Relaxed point defects in Ba3Sr4O7 (R-3m)

Each is one defect in a periodic cell, named by the atoms that it adds and removes. Nearby atoms may have rearranged, and its site needn't be the most stable one. Unless it was free, the lattice is the bulk crystal's, which may come from another functional.

One O vacancy (Ba21O48Sr28, charge +2), relaxed in r2SCAN:
97
Lattice="-7.5136 -6.507 0 1.8784 -9.7605 0 -3.7568 -2.169 21.6124" pbc="T T T"
Ba -5.636 -9.758 0.042
O -3.722 -10.89 1.649
O -5.613 -7.535 1.65
O -5.58 -14.12 1.667
O -0.048 -10.881 1.666
O -1.89 -7.529 1.667
O -0.063 -4.343 1.651
Sr -5.573 -11.941 3.116
Sr -7.561 -8.724 3.117
Sr -0.003 -8.674 3.125
Sr -3.779 -8.612 3.118
Sr -1.883 -11.732 3.223
Sr -5.806 -5.522 3.225
Sr -1.709 -5.518 3.226
O -3.717 -13.036 4.474
O -5.637 -9.759 4.537
O -3.761 -6.453 4.473
O -1.924 -3.276 4.475
O -1.877 -9.731 4.552
O -7.544 -6.514 4.553
O 0.022 -6.522 4.552
Ba -3.758 -4.338 6.218
Ba -5.64 -14.09 6.296
Ba 0.009 -10.853 6.293
Ba -7.512 -10.832 6.278
Ba -3.773 -10.847 6.278
Ba -5.63 -7.605 6.278
Ba -1.89 -7.599 6.292
O -5.645 -11.921 7.879
O -1.881 -11.921 7.875
O -7.508 -8.671 7.881
O -3.759 -8.682 7.879
O -0.004 -8.674 7.868
O -5.639 -5.425 7.873
O -1.875 -5.425 7.876
Sr -7.518 -13.012 9.378
Sr -3.75 -13.018 9.367
Sr -5.636 -9.761 9.383
Sr -1.882 -9.765 9.38
Sr -7.511 -6.503 9.377
Sr -3.762 -6.497 9.37
Sr -1.89 -3.261 9.367
O -5.634 -14.098 10.798
O -7.518 -10.843 10.796
O -3.757 -10.847 10.798
O -5.64 -7.588 10.797
O -1.881 -7.587 10.795
O -3.759 -4.336 10.797
O -1.878 -1.086 10.794
Sr -7.516 -15.182 12.257
Sr -5.638 -11.929 12.256
Sr -1.877 -11.928 12.258
Sr -7.517 -8.677 12.263
Sr -3.759 -8.67 12.254
Sr -5.634 -5.422 12.262
Sr -1.88 -5.419 12.262
O -7.514 -13.015 13.715
O -3.758 -13.011 13.716
O -9.395 -9.756 13.718
O -5.634 -9.761 13.717
O -1.884 -9.758 13.717
O -7.517 -6.505 13.716
O -3.758 -6.509 13.717
Ba -3.758 -10.843 15.346
Ba -5.635 -14.098 15.357
Ba -7.517 -10.84 15.353
Ba -9.392 -7.585 15.356
Ba -5.641 -7.586 15.355
Ba -1.875 -7.588 15.357
Ba -3.76 -4.338 15.354
O -7.516 -15.169 17.072
O -9.394 -11.928 17.087
O -5.642 -11.927 17.073
O -1.879 -11.933 17.073
O -7.526 -8.682 17.07
O -3.756 -8.672 17.072
O -5.625 -5.427 17.072
Sr -7.515 -6.504 18.45
Sr -7.511 -12.998 18.46
Sr -3.768 -12.993 18.454
Sr -9.407 -9.759 18.461
Sr -5.617 -9.758 18.457
Sr -1.891 -9.775 18.455
Sr -3.749 -6.516 18.46
O -9.334 -14.108 20.007
O -5.643 -14.113 19.994
O -7.535 -10.785 20.007
O -3.758 -10.843 19.954
O -9.378 -7.589 19.994
O -5.647 -7.577 19.992
O -3.798 -4.384 20.004
Ba -7.588 -15.14 21.482
Ba -7.514 -8.756 21.483
Ba -5.566 -5.377 21.482
Ba -9.393 -18.416 21.608
Ba -5.621 -11.936 21.607
Ba -3.774 -8.681 21.608

One O vacancy (Ba21O48Sr28, charge +1, atomic moments summing to 0.2 μB), relaxed in r2SCAN:
97
Lattice="-7.5136 -6.507 0 1.8784 -9.7605 0 -3.7568 -2.169 21.6124" pbc="T T T"
Ba -5.637 -9.757 0.014
Ba -1.869 -9.767 -0.001
O -5.615 -14.109 1.666
O -3.743 -10.861 1.656
O -0.022 -10.859 1.664
O -5.63 -7.568 1.658
O -1.882 -7.565 1.666
O -0.024 -4.34 1.657
Sr -5.6 -11.934 3.115
Sr -7.54 -8.705 3.117
Sr -0.003 -8.674 3.125
Sr -3.772 -8.641 3.116
Sr -1.882 -11.805 3.182
Sr -5.742 -5.483 3.182
Sr -1.775 -5.482 3.184
O -3.748 -13.018 4.54
O -3.76 -6.492 4.537
O -1.892 -3.259 4.538
O -5.636 -9.76 4.558
O -1.876 -9.755 4.565
O -7.522 -6.503 4.563
O 0.001 -6.512 4.562
Ba -3.758 -4.338 6.226
Ba -5.642 -14.091 6.272
Ba -7.51 -10.838 6.261
Ba -3.77 -10.842 6.262
Ba 0.008 -10.848 6.27
Ba -5.637 -7.602 6.263
Ba -1.886 -7.597 6.27
O -5.639 -11.926 7.897
O -1.879 -11.92 7.891
O -7.515 -8.675 7.898
O -3.758 -8.674 7.896
O -0.005 -8.675 7.892
O -5.641 -5.422 7.89
O -1.876 -5.427 7.894
Sr -7.516 -13.014 9.367
Sr -3.753 -13.016 9.358
Sr -5.635 -9.759 9.368
Sr -1.883 -9.762 9.37
Sr -7.514 -6.504 9.365
Sr -3.763 -6.5 9.361
Sr -1.888 -3.258 9.359
O -5.634 -14.098 10.805
O -7.517 -10.844 10.801
O -3.758 -10.847 10.805
O -5.641 -7.587 10.804
O -1.881 -7.586 10.803
O -3.76 -4.336 10.803
O -1.878 -1.084 10.801
Sr -7.517 -15.182 12.259
Sr -5.639 -11.929 12.258
Sr -1.876 -11.927 12.258
Sr -7.518 -8.677 12.261
Sr -3.759 -8.671 12.254
Sr -5.635 -5.421 12.261
Sr -1.88 -5.419 12.26
O -7.516 -13.014 13.713
O -3.757 -13.011 13.712
O -9.395 -9.759 13.715
O -5.635 -9.76 13.713
O -1.884 -9.759 13.713
O -7.517 -6.506 13.712
O -3.757 -6.507 13.713
Ba -5.635 -14.097 15.364
Ba -7.515 -10.84 15.361
Ba -3.759 -10.844 15.36
Ba -9.393 -7.587 15.363
Ba -5.639 -7.587 15.363
Ba -1.877 -7.59 15.365
Ba -3.761 -4.337 15.363
O -7.517 -15.176 17.054
O -9.393 -11.927 17.06
O -5.641 -11.928 17.056
O -1.878 -11.93 17.056
O -7.519 -8.679 17.053
O -3.757 -8.673 17.053
O -5.631 -5.423 17.056
Sr -7.514 -13.001 18.472
Sr -3.761 -12.997 18.469
Sr -9.404 -9.761 18.474
Sr -5.622 -9.762 18.472
Sr -1.891 -9.768 18.472
Sr -7.515 -6.505 18.468
Sr -3.748 -6.512 18.472
O -3.758 -10.844 19.946
O -9.373 -14.101 19.968
O -5.64 -14.107 19.964
O -7.523 -10.824 19.964
O -9.385 -7.588 19.964
O -5.643 -7.582 19.963
O -3.771 -4.355 19.964
Ba -7.57 -15.149 21.516
Ba -7.513 -8.738 21.518
Ba -5.582 -5.385 21.517
Ba -9.389 -18.418 21.61
Ba -3.772 -8.677 21.61

One Ba vacancy (Ba20O49Sr28, charge -2), relaxed in r2SCAN:
97
Lattice="-7.5136 -6.507 0 1.8784 -9.7605 0 -3.7568 -2.169 21.6124" pbc="T T T"
Ba -3.832 -13.107 0.007
Ba -1.755 -9.777 0.006
Ba -5.681 -9.644 0.003
O -3.759 -10.84 1.641
O -1.864 -7.589 1.664
O -3.765 -4.348 1.668
O -0.007 -4.319 1.667
O -5.633 -13.951 1.811
O -0.126 -10.913 1.81
O -5.511 -7.664 1.814
Sr 0.057 -8.697 3.028
Sr -7.521 -8.609 3.027
Sr -5.687 -5.454 3.028
Sr -1.911 -11.952 3.098
Sr -5.645 -11.884 3.101
Sr -3.714 -8.686 3.101
Sr -1.876 -5.419 3.059
O -3.767 -13.015 4.631
O -1.872 -9.768 4.633
O -5.631 -9.749 4.632
O -7.515 -6.503 4.571
O -3.738 -6.495 4.6
O -0.018 -6.494 4.601
O -1.883 -3.273 4.602
Ba -5.643 -14.091 6.197
Ba -7.518 -10.831 6.2
Ba -3.758 -10.842 6.234
Ba 0.003 -10.848 6.195
Ba -5.63 -7.581 6.195
Ba -1.868 -7.588 6.202
Ba -3.764 -4.343 6.204
O -5.641 -11.937 7.923
O -1.868 -11.924 7.919
O -7.51 -8.67 7.919
O -3.763 -8.667 7.92
O 0.001 -8.681 7.919
O -5.642 -5.418 7.918
O -1.876 -5.422 7.926
Sr -7.517 -13.012 9.348
Sr -3.756 -13.012 9.342
Sr -5.637 -9.754 9.344
Sr -1.875 -9.757 9.346
Sr -7.515 -6.504 9.342
Sr -3.755 -6.503 9.342
Sr -1.883 -3.254 9.345
O -5.629 -14.095 10.804
O -7.511 -10.839 10.802
O -3.758 -10.842 10.801
O 0 -10.843 10.804
O -5.635 -7.589 10.805
O -1.883 -7.591 10.806
O -3.763 -4.336 10.804
Sr -7.511 -15.177 12.263
Sr -5.638 -11.927 12.267
Sr -1.879 -11.927 12.267
Sr -7.516 -8.673 12.264
Sr -3.756 -8.678 12.266
Sr -5.636 -5.419 12.267
Sr -1.876 -5.42 12.263
O -7.515 -13.01 13.682
O -3.751 -13.013 13.688
O -5.63 -9.765 13.689
O -1.882 -9.761 13.688
O -9.394 -9.75 13.688
O -7.525 -6.506 13.688
O -3.753 -6.495 13.685
Ba -5.629 -14.088 15.405
Ba -3.762 -10.85 15.413
Ba -7.526 -10.843 15.406
Ba -9.396 -7.583 15.414
Ba -5.635 -7.589 15.375
Ba -1.875 -7.6 15.407
Ba -3.749 -4.34 15.412
O -7.511 -15.159 17.008
O -9.375 -11.937 17.008
O -5.656 -11.936 17.009
O -1.878 -11.928 17.038
O -7.521 -8.664 16.977
O -3.761 -8.682 16.976
O -5.626 -5.416 16.977
Sr -7.516 -13.012 18.549
Sr -5.678 -9.745 18.507
Sr -7.482 -6.478 18.508
Sr -3.748 -6.548 18.507
Sr -3.706 -12.976 18.58
Sr -1.872 -9.821 18.58
Sr -9.45 -9.733 18.58
O -3.881 -10.767 19.797
O -9.266 -7.517 19.799
O -3.76 -4.48 19.799
O -9.386 -14.111 19.944
O -5.628 -14.083 19.942
O -7.528 -10.842 19.946
O -5.635 -7.59 19.969
Ba -3.712 -8.786 21.603
Ba -7.638 -8.655 21.602
Ba -5.561 -5.324 21.601

One Sr vacancy (Ba21O49Sr27, charge -2), relaxed in r2SCAN:
97
Lattice="-7.5136 -6.507 0 1.8784 -9.7605 0 -3.7568 -2.169 21.6124" pbc="T T T"
Ba -3.757 -13.017 0.023
Ba -5.708 -9.735 0.134
Ba -7.503 -6.588 0.139
Ba -1.817 -3.209 0.135
O -0.211 -10.716 1.512
O -5.417 -7.477 1.512
O -0.01 -4.586 1.512
O -5.609 -14.145 1.656
O -3.809 -10.847 1.656
O -1.88 -7.595 1.686
O -3.731 -4.295 1.654
Sr -5.649 -11.89 3.121
Sr -1.84 -11.941 3.123
Sr -3.799 -8.669 3.108
Sr 0.012 -8.716 3.107
Sr -5.663 -5.456 3.124
Sr -1.851 -5.394 3.106
O -3.759 -13.015 4.541
O -1.826 -9.763 4.571
O -3.782 -6.554 4.574
O -0.026 -6.464 4.572
O -5.427 -9.893 4.718
O -7.506 -6.263 4.715
O -2.095 -3.371 4.713
Ba 0.071 -10.874 6.1
Ba -7.527 -10.768 6.096
Ba -5.696 -7.636 6.096
Ba -1.878 -7.592 6.208
Ba -5.653 -14.008 6.254
Ba -3.666 -10.876 6.253
Ba -3.829 -4.397 6.253
O -7.511 -8.678 7.921
O -3.754 -8.656 7.914
O -0.021 -8.684 7.912
O -1.864 -5.442 7.915
O -1.844 -11.961 7.975
O -5.631 -11.885 7.972
O -5.678 -5.445 7.974
Sr -7.515 -12.992 9.327
Sr -5.635 -9.755 9.315
Sr -1.858 -9.769 9.326
Sr -7.524 -6.512 9.312
Sr -3.776 -6.524 9.33
Sr -1.869 -3.259 9.311
Sr -3.76 -13.015 9.366
O -5.64 -14.099 10.831
O -7.517 -10.848 10.829
O -3.749 -10.845 10.829
O -9.393 -7.593 10.828
O -5.638 -7.594 10.828
O -1.876 -7.594 10.821
O -3.758 -4.344 10.826
Sr -5.639 -11.924 12.248
Sr -7.514 -8.677 12.249
Sr -3.754 -8.679 12.245
Sr -7.512 -15.181 12.251
Sr -1.871 -11.933 12.254
Sr -5.634 -5.429 12.252
Sr -1.887 -5.425 12.25
O -7.513 -13.012 13.71
O -3.76 -13.017 13.709
O -9.393 -9.761 13.711
O -5.633 -9.763 13.712
O -1.881 -9.763 13.71
O -7.512 -6.507 13.71
O -3.756 -6.51 13.714
Ba -5.639 -14.098 15.389
Ba -3.754 -10.853 15.385
Ba -7.519 -10.844 15.383
Ba -9.388 -7.591 15.386
Ba -5.634 -7.591 15.383
Ba -1.877 -7.598 15.387
Ba -3.758 -4.338 15.388
O -7.513 -15.184 17.028
O -9.393 -11.931 17.019
O -5.641 -11.932 17.018
O -1.876 -11.929 17.019
O -7.512 -8.67 17.017
O -3.754 -8.68 17.017
O -5.634 -5.422 17.019
Sr -7.534 -13.007 18.52
Sr -3.757 -13.025 18.538
Sr -9.4 -9.757 18.536
Sr -5.636 -9.763 18.485
Sr -1.878 -9.785 18.522
Sr -7.494 -6.495 18.521
Sr -3.748 -6.506 18.536
O -9.371 -14.092 19.933
O -5.641 -14.119 19.932
O -3.762 -10.891 19.872
O -7.551 -10.817 19.873
O -9.408 -7.577 19.931
O -5.592 -7.573 19.874
O -3.756 -4.339 19.924
Ba -5.727 -11.9 21.591
Ba -3.74 -8.772 21.592
Ba -7.441 -8.618 21.59

One Sr vacancy (Ba21O49Sr27, charge -1, atomic moments summing to 0.9 μB), relaxed in r2SCAN:
97
Lattice="-7.5136 -6.507 0 1.8784 -9.7605 0 -3.7568 -2.169 21.6124" pbc="T T T"
Ba -3.759 -13.019 0.016
Ba -5.7 -9.744 0.11
Ba -7.499 -6.572 0.115
Ba -1.83 -3.211 0.111
O -0.211 -10.715 1.519
O -5.418 -7.476 1.521
O -0.011 -4.588 1.522
O -5.615 -14.138 1.661
O -3.805 -10.847 1.658
O -1.879 -7.594 1.682
O -3.733 -4.299 1.659
Sr -5.64 -11.909 3.121
Sr -1.86 -11.935 3.121
Sr -3.779 -8.675 3.107
Sr 0.004 -8.699 3.108
Sr -5.651 -5.438 3.12
Sr -1.866 -5.412 3.107
O -3.758 -13.016 4.544
O -1.831 -9.762 4.57
O -3.782 -6.55 4.569
O -0.022 -6.469 4.568
O -5.627 -16.022 4.708
O -5.427 -9.894 4.71
O -2.098 -3.374 4.707
Ba 0.061 -10.865 6.125
Ba -7.528 -10.783 6.119
Ba -5.685 -7.638 6.119
Ba -1.878 -7.592 6.215
Ba -5.655 -14.011 6.26
Ba -3.671 -10.873 6.257
Ba -3.825 -4.399 6.26
O -5.633 -11.895 7.949
O -1.849 -11.95 7.949
O -7.512 -8.678 7.908
O -3.76 -8.657 7.902
O -0.016 -8.692 7.902
O -5.668 -5.443 7.948
O -1.86 -5.435 7.904
Sr -7.519 -12.998 9.335
Sr -5.637 -9.752 9.321
Sr -1.86 -9.763 9.337
Sr -7.524 -6.514 9.323
Sr -3.769 -6.526 9.338
Sr -1.867 -3.26 9.32
Sr -3.758 -13.016 9.377
O -5.637 -14.098 10.817
O -7.517 -10.846 10.816
O -3.752 -10.847 10.815
O -9.389 -7.593 10.815
O -5.637 -7.597 10.815
O -1.876 -7.592 10.81
O -3.758 -4.342 10.813
Sr -3.754 -8.679 12.248
Sr -7.513 -15.183 12.253
Sr -5.639 -11.924 12.252
Sr -1.87 -11.931 12.255
Sr -7.514 -8.677 12.254
Sr -5.635 -5.429 12.253
Sr -1.885 -5.424 12.254
O -7.512 -13.014 13.708
O -3.759 -13.018 13.707
O -9.394 -9.761 13.709
O -5.632 -9.762 13.712
O -1.881 -9.763 13.71
O -7.512 -6.505 13.708
O -3.756 -6.509 13.712
Ba -5.638 -14.097 15.385
Ba -3.754 -10.854 15.381
Ba -7.521 -10.844 15.379
Ba -9.386 -7.593 15.38
Ba -5.635 -7.589 15.379
Ba -1.877 -7.596 15.381
Ba -3.756 -4.337 15.384
O -7.515 -15.185 17.038
O -9.394 -11.933 17.032
O -5.639 -11.929 17.032
O -1.876 -11.929 17.032
O -7.511 -8.672 17.035
O -3.754 -8.68 17.031
O -5.635 -5.421 17.031
Sr -7.532 -13.014 18.512
Sr -3.756 -13.029 18.527
Sr -9.404 -9.758 18.527
Sr -5.634 -9.762 18.473
Sr -1.872 -9.779 18.516
Sr -7.501 -6.49 18.514
Sr -3.749 -6.502 18.528
O -9.377 -14.086 19.945
O -5.634 -14.118 19.946
O -3.759 -10.884 19.899
O -7.546 -10.826 19.901
O -9.41 -7.585 19.942
O -5.603 -7.575 19.902
O -3.758 -4.337 19.939
Ba -5.724 -11.904 21.587
Ba -3.738 -8.768 21.585
Ba -7.447 -8.617 21.586

One interstitial O atom (Ba21O50Sr28, charge -2), relaxed in r2SCAN:
99
Lattice="-7.5136 -6.507 0 1.8784 -9.7605 0 -3.7568 -2.169 21.6124" pbc="T T T"
Ba -3.75 -12.996 0.016
Ba -5.639 -9.761 0.022
Ba -3.786 -6.505 0.019
Ba -1.87 -3.279 0.015
O -0.003 -8.684 0.763
O -3.768 -10.791 1.728
O -5.668 -7.622 1.723
O -3.76 -4.334 1.674
O 0.051 -4.348 1.728
O -5.296 -13.908 1.821
O -0.009 -11.244 1.819
O -2.207 -7.372 1.815
Sr 0.003 -8.673 3.04
Sr -1.898 -11.951 3.133
Sr -5.607 -11.913 3.145
Sr -7.515 -8.702 3.142
Sr -3.774 -8.652 3.142
Sr -5.603 -5.42 3.133
Sr -1.892 -5.386 3.137
O -1.885 -9.761 4.612
O -7.504 -6.508 4.611
O 0 -6.493 4.613
O -3.741 -13.023 4.701
O -5.633 -9.757 4.693
O -3.754 -6.486 4.7
O -1.894 -3.259 4.702
Ba -5.644 -14.102 6.213
Ba -7.516 -10.847 6.249
Ba -3.745 -10.839 6.248
Ba 0 -10.827 6.211
Ba -5.64 -7.579 6.246
Ba -1.866 -7.591 6.213
Ba -3.756 -4.333 6.275
O -5.633 -11.933 7.941
O -7.519 -8.673 7.942
O -3.755 -8.667 7.941
O 0.001 -8.673 7.945
O -1.868 -11.915 7.959
O -5.651 -5.421 7.96
O -1.87 -5.435 7.96
Sr -7.511 -13.015 9.354
Sr -3.763 -13.01 9.355
Sr -5.634 -9.758 9.358
Sr -1.875 -9.755 9.351
Sr -7.519 -6.502 9.353
Sr -3.753 -6.511 9.358
Sr -1.876 -3.244 9.356
O -5.633 -14.097 10.818
O -7.51 -10.841 10.811
O -3.756 -10.842 10.813
O -0.004 -10.842 10.818
O -5.635 -7.592 10.812
O -1.878 -7.592 10.817
O -3.759 -4.333 10.81
Sr -1.88 -5.42 12.246
Sr -7.514 -15.179 12.255
Sr -5.633 -11.925 12.258
Sr -1.882 -11.928 12.263
Sr -7.513 -8.674 12.251
Sr -3.758 -8.677 12.26
Sr -5.633 -5.421 12.253
O -7.514 -13.005 13.673
O -3.753 -13.005 13.691
O -9.393 -9.759 13.672
O -5.634 -9.77 13.692
O -1.89 -9.755 13.69
O -7.514 -6.506 13.659
O -3.754 -6.507 13.673
Ba -5.631 -14.106 15.364
Ba -7.528 -10.843 15.371
Ba -3.756 -10.845 15.406
Ba -9.394 -7.584 15.364
Ba -5.645 -7.593 15.364
Ba -1.873 -7.583 15.368
Ba -3.752 -4.346 15.365
O -5.681 -11.952 16.942
O -1.834 -11.953 16.946
O -3.76 -8.622 16.942
O -7.502 -15.161 16.972
O -9.395 -11.929 17.015
O -7.54 -8.67 16.971
O -5.624 -5.442 16.971
Sr -7.508 -13.013 18.487
Sr -3.754 -13.021 18.468
Sr -9.398 -9.756 18.489
Sr -5.648 -9.765 18.471
Sr -1.881 -9.75 18.469
Sr -7.517 -6.505 18.488
Sr -3.762 -6.517 18.494
O -3.759 -10.844 19.531
O -9.36 -14.073 19.891
O -5.582 -14.116 19.869
O -7.553 -10.827 19.893
O -5.681 -7.63 19.868
O -9.409 -7.534 19.869
O -3.759 -4.376 19.887
Ba -5.664 -11.958 21.589
Ba -11.24 -8.692 21.591
Ba -3.77 -8.644 21.6

One interstitial O atom (Ba21O50Sr28, charge -1, atomic moments summing to 0.9 μB), relaxed in r2SCAN:
99
Lattice="-7.5136 -6.507 0 1.8784 -9.7605 0 -3.7568 -2.169 21.6124" pbc="T T T"
Ba -5.677 -9.831 0.008
Ba -0.018 -6.732 0.097
O -0.064 -9.124 1.025
O 0.044 -11.195 1.703
O -3.76 -10.791 1.706
O -5.645 -7.61 1.7
O -2.107 -7.321 1.722
O 0.028 -4.355 1.682
O -3.779 -4.29 1.677
O -5.422 -13.912 1.765
Sr -5.606 -11.889 3.137
Sr -1.901 -11.913 3.118
Sr -7.465 -8.686 3.144
Sr -3.727 -8.614 3.104
Sr -5.618 -5.389 3.115
Sr -1.895 -5.355 3.128
Sr 0.033 -8.601 3.237
O -3.731 -12.988 4.643
O -5.619 -9.721 4.633
O -1.859 -9.727 4.596
O -7.504 -6.486 4.597
O -3.753 -6.465 4.646
O 0.009 -6.449 4.628
O -1.878 -3.207 4.633
Ba -7.505 -10.814 6.25
Ba -3.741 -10.805 6.239
Ba -5.628 -7.556 6.241
Ba -5.612 -14.064 6.265
Ba 0.011 -10.822 6.25
Ba -1.878 -7.554 6.252
Ba -3.744 -4.306 6.256
O -5.624 -11.905 7.923
O -1.868 -11.897 7.935
O -7.509 -8.649 7.934
O -3.749 -8.648 7.928
O 0.007 -8.648 7.923
O -5.632 -5.397 7.937
O -1.865 -5.405 7.937
Sr -7.506 -12.997 9.363
Sr -3.75 -12.989 9.359
Sr -5.627 -9.738 9.36
Sr -1.873 -9.737 9.362
Sr -7.511 -6.485 9.361
Sr -3.751 -6.487 9.364
Sr -1.873 -3.232 9.363
O -7.512 -17.336 10.809
O -5.628 -14.08 10.812
O -7.508 -10.829 10.805
O -3.752 -10.831 10.807
O -5.634 -7.575 10.807
O -1.874 -7.574 10.81
O -3.756 -4.319 10.806
Sr -7.511 -15.171 12.254
Sr -5.633 -11.914 12.257
Sr -1.877 -11.918 12.264
Sr -7.513 -8.665 12.255
Sr -3.759 -8.669 12.254
Sr -5.631 -5.411 12.258
Sr -1.879 -5.408 12.254
O -7.514 -13.004 13.68
O -3.754 -13.003 13.69
O -9.393 -9.752 13.687
O -5.635 -9.758 13.691
O -1.887 -9.751 13.688
O -7.517 -6.5 13.674
O -3.757 -6.503 13.68
Ba -5.636 -14.103 15.363
Ba -7.521 -10.847 15.362
Ba -3.764 -10.849 15.382
Ba -9.402 -7.585 15.363
Ba -5.647 -7.591 15.364
Ba -1.882 -7.589 15.359
Ba -3.761 -4.349 15.369
O -7.514 -15.168 16.992
O -5.668 -11.951 16.987
O -9.395 -11.937 17.018
O -1.864 -11.948 16.981
O -7.539 -8.678 16.984
O -3.764 -8.652 16.971
O -5.633 -5.439 16.996
Sr -7.542 -13.034 18.458
Sr -3.761 -13.024 18.473
Sr -9.398 -9.774 18.473
Sr -5.641 -9.768 18.474
Sr -1.902 -9.766 18.478
Sr -3.767 -6.555 18.501
Sr -7.524 -6.523 18.468
O -3.768 -10.839 19.704
O -9.39 -14.094 19.929
O -5.605 -14.145 19.874
O -7.565 -10.824 19.889
O -5.645 -7.649 19.903
O -9.412 -7.54 19.873
O -3.766 -4.386 19.902
Ba -5.774 -12.038 21.498
Ba -11.196 -8.766 21.549
Ba -7.529 -15.208 21.607
Ba -7.55 -8.696 21.601
Ba -5.632 -5.546 21.568

One interstitial Ba atom (Ba22O49Sr28, charge +2), relaxed in r2SCAN:
99
Lattice="-7.5136 -6.507 0 1.8784 -9.7605 0 -3.7568 -2.169 21.6124" pbc="T T T"
O -5.627 -14.095 1.62
O -3.759 -10.847 1.622
O -0.009 -10.843 1.612
O -5.63 -7.582 1.605
O -1.878 -7.592 1.592
O -3.76 -4.33 1.621
O 0.007 -4.344 1.608
Sr -5.645 -11.923 3.016
Sr -1.867 -11.92 3.018
Sr -7.513 -8.671 3.025
Sr -0.02 -8.681 3.008
Sr -3.754 -8.65 3.009
Sr -5.635 -5.432 3.018
Sr -1.86 -5.434 3.003
O -5.64 -9.78 4.462
O -1.872 -9.736 4.49
O -7.494 -6.5 4.463
O -3.74 -6.52 4.49
O -0.024 -6.51 4.492
O -1.893 -3.24 4.463
O -3.758 -13.013 4.582
Ba -5.716 -14.134 6
Ba -3.749 -10.748 5.999
Ba -3.681 -4.382 6.002
Ba -7.533 -10.819 6.123
Ba 0.025 -10.83 6.126
Ba -5.64 -7.615 6.121
Ba -1.88 -7.588 6.158
O -5.79 -11.854 7.762
O -1.735 -11.841 7.759
O -5.633 -5.594 7.763
O -7.512 -8.673 7.867
O -3.74 -8.715 7.867
O 0.021 -8.639 7.864
O -1.921 -5.42 7.864
Ba -3.758 -13.012 8.669
Sr -1.863 -3.254 9.25
Sr -7.559 -12.99 9.265
Sr -5.644 -9.746 9.251
Sr -1.837 -9.731 9.263
Sr -3.753 -6.551 9.263
Sr -7.528 -6.516 9.254
O -5.671 -14.077 10.804
O -7.606 -10.809 10.776
O -3.721 -10.831 10.81
O -5.621 -7.686 10.774
O -1.882 -7.593 10.777
O -9.322 -7.533 10.776
O -3.761 -4.38 10.804
Sr -3.76 -13.021 11.576
Sr -7.473 -15.064 12.244
Sr -3.676 -8.769 12.245
Sr -7.517 -8.673 12.237
Sr -1.995 -5.443 12.24
Sr -6.099 -11.654 12.384
Sr -1.42 -11.659 12.389
Sr -5.63 -5.961 12.388
O -7.584 -12.963 13.703
O -9.322 -9.762 13.682
O -5.667 -9.694 13.685
O -1.8 -9.717 13.702
O -7.552 -6.561 13.681
O -3.756 -6.593 13.703
O -3.749 -13.008 13.839
Ba -5.643 -14.101 15.397
Ba -3.75 -10.833 15.402
Ba -1.875 -7.593 15.405
Ba -3.747 -4.345 15.397
Ba -7.56 -10.826 15.497
Ba -9.352 -7.56 15.497
Ba -5.63 -7.638 15.497
O -7.507 -15.176 17.039
O -9.396 -11.926 17.041
O -5.628 -11.92 16.991
O -1.876 -11.936 16.994
O -3.755 -8.676 17.038
O -5.638 -5.416 16.994
O -7.511 -8.674 17.066
Sr -7.513 -13.022 18.5
Sr -3.758 -13.014 18.476
Sr -9.404 -9.76 18.521
Sr -5.627 -9.772 18.519
Sr -1.885 -9.755 18.497
Sr -7.506 -6.492 18.519
Sr -3.745 -6.501 18.503
O -9.388 -14.096 19.906
O -5.629 -14.096 19.904
O -3.755 -10.85 19.904
O -7.512 -10.845 19.91
O -9.4 -7.587 19.909
O -5.628 -7.586 19.908
O -3.762 -4.331 19.905
Ba -7.514 -15.181 21.575
Ba -9.391 -11.928 21.569
Ba -5.638 -11.938 21.558
Ba -1.885 -11.928 21.571
Ba -7.512 -8.665 21.562
Ba -3.749 -8.676 21.562
Ba -5.629 -5.418 21.57
